Relaxed surfaces of Sc2BiTe (R-3m)

Miller indices refer to the conventional cell with roughly a = 4.2 Å, c = 20.8 Å. A slab's termination, or an adsorbate's site, needn't be the most stable one. Unless it was free, the lattice is the bulk crystal's, which may come from another functional.

A (10-14) slab with Te2 beyond the crystal's formula (Bi8Sc16Te10), relaxed in r2SCAN:
34
Lattice="4.2079 0 0 0 16.8312 0 0 0 26.8226" pbc="T T F"
Bi 2.104 10.531 7.3
Te 2.104 6.493 7.472
Te 2.104 14.619 7.457
Sc 0 8.442 7.735
Sc 0 12.65 7.697
Bi 0 4.124 10.176
Te 0 0.078 10.315
Sc 2.104 6.199 10.327
Sc 2.104 10.557 10.321
Sc 2.104 14.774 10.306
Te 0 8.412 10.594
Bi 0 12.648 10.575
Sc 2.104 2.142 10.686
Sc 0 4.244 13.234
Te 2.104 10.517 13.311
Sc 0 16.795 13.288
Bi 2.104 6.312 13.411
Bi 2.104 14.727 13.411
Te 2.104 2.106 13.511
Sc 0 12.659 13.534
Sc 0 8.38 13.589
Sc 2.104 10.482 16.136
Te 0 4.211 16.228
Bi 0 16.807 16.247
Sc 2.104 2.067 16.502
Sc 2.104 6.424 16.495
Te 0 12.545 16.508
Sc 2.104 14.681 16.517
Bi 0 8.499 16.646
Sc 0 4.182 19.087
Sc 0 16.805 19.126
Te 2.104 6.131 19.35
Te 2.104 14.836 19.366
Bi 2.104 2.093 19.523
